Relaxed point defects in La3GaN (Pm-3m)

Each is one defect in a periodic cell, named by the atoms that it adds and removes. Nearby atoms may have rearranged, and its site needn't be the most stable one. Unless it was free, the lattice is the bulk crystal's, which may come from another functional.

One interstitial H atom (Ga8HLa24N8), relaxed in r2SCAN with the lattice free:
41
Lattice="10.1427 0 0 0 10.1427 0 0 0 10.1158" pbc="T T T"
La 2.353 2.35 0.006
La 7.752 2.35 0.006
Ga 10.124 5.05 0.032
La 2.353 7.75 0.006
La 7.752 7.75 0.006
Ga 5.053 10.121 0.032
Ga 10.124 10.121 0.006
H 5.053 5.05 1.869
La 5.053 2.557 2.372
La 2.56 5.05 2.372
La 7.546 5.05 2.372
La 5.053 7.543 2.372
N 2.517 2.514 2.536
N 7.589 2.514 2.536
N 2.517 7.586 2.536
N 7.589 7.586 2.536
La 10.124 2.518 2.689
La 10.124 7.582 2.689
La 2.521 10.121 2.689
La 7.584 10.121 2.689
Ga 10.124 5.05 5.049
Ga 5.053 10.121 5.049
La 2.654 2.652 5.072
La 7.451 2.652 5.072
La 2.654 7.448 5.072
La 7.451 7.448 5.072
Ga 10.124 10.121 5.072
Ga 5.053 5.05 5.189
La 10.124 2.513 7.451
La 10.124 7.587 7.451
La 2.516 10.121 7.451
La 7.59 10.121 7.451
N 2.514 2.511 7.603
N 7.591 2.511 7.603
N 2.514 7.589 7.603
N 7.591 7.589 7.603
La 5.053 2.537 7.766
La 2.539 5.05 7.766
La 7.566 5.05 7.766
La 5.053 7.563 7.766
Ga 5.053 5.05 9.962
